Relaxed surfaces of Cs3Ag (P21/m)

Miller indices refer to the conventional cell with roughly a = 7.6 Å, b = 5.2 Å, c = 16.4 Å, beta = 96.7°. A slab's termination, or an adsorbate's site, needn't be the most stable one. Unless it was free, the lattice is the bulk crystal's, which may come from another functional.

A (001) slab (4 Ag and 12 Cs atoms), relaxed in r2SCAN with the first 10 atoms held:
16
Lattice="7.7332 0 0 0 10.4023 0 0 0 32.2771" pbc="T T F"
Cs 2.949 3.901 14.262
Cs 2.949 9.102 14.262
Cs 6.668 1.3 15.907
Cs 6.668 6.501 15.907
Ag 3.266 1.3 17.205
Ag 3.266 6.501 17.205
Ag 4.467 3.901 17.63
Ag 4.467 9.102 17.63
Cs 1.065 3.901 18.928
Cs 1.065 9.102 18.928
Cs 3.015 3.901 8.191
Cs 6.884 1.249 10.739
Cs 6.884 6.553 10.739
Cs 4.799 1.283 20.528
Cs 4.799 6.518 20.528
Cs 0.899 9.102 24.015

A (001) slab (2 Ag and 6 Cs atoms), relaxed in r2SCAN with the first 2 atoms held:
8
Lattice="5.2012 0 0 0 7.7332 0 0 0 28.7629" pbc="T T F"
Cs 1.3 2.949 14.262
Cs 3.901 6.668 15.907
Cs 1.3 3.019 7.964
Cs 3.901 6.874 10.799
Ag 3.901 3.253 17.193
Ag 1.3 4.431 17.639
Cs 1.3 1.061 18.947
Cs 3.901 4.806 20.472

A (100) slab (4 Ag and 12 Cs atoms), relaxed in r2SCAN:
16
Lattice="5.2012 0 0 0 16.0447 0 0 0 29.1843" pbc="T T F"
Cs 1.3 13.973 8.185
Cs 1.3 8.45 8.279
Cs 1.3 2.391 9.482
Ag 3.901 15.647 10.462
Ag 1.3 15.363 11.562
Cs 3.901 12.349 12.032
Cs 3.901 6.622 12.68
Cs 3.901 1.47 13.517
Cs 1.3 14.575 15.667
Cs 1.3 9.423 16.505
Cs 1.3 3.696 17.152
Ag 3.901 0.682 17.623
Ag 1.3 0.398 18.722
Cs 3.901 13.653 19.703
Cs 3.901 7.595 20.906
Cs 3.901 2.072 21

A (10-1) slab (4 Ag and 12 Cs atoms), relaxed in r2SCAN with the first 8 atoms held:
16
Lattice="5.2012 0 0 0 16.8419 0 0 0 31.8707" pbc="T T F"
Cs 1.3 7.712 13.584
Cs 3.901 16.066 14.476
Cs 1.3 12.511 15.489
Cs 3.901 4.023 16.381
Ag 3.901 13.41 18.136
Cs 3.901 9.73 18.457
Cs 1.3 16.293 18.808
Ag 1.3 12.612 19.129
Cs 1.3 15.667 8.178
Ag 3.901 16.068 10.918
Cs 3.901 12.434 11.065
Cs 1.3 2.127 11.482
Ag 1.3 15.262 11.765
Cs 1.3 5.419 20.985
Cs 3.901 12.984 21.791
Cs 3.901 1.255 23.509
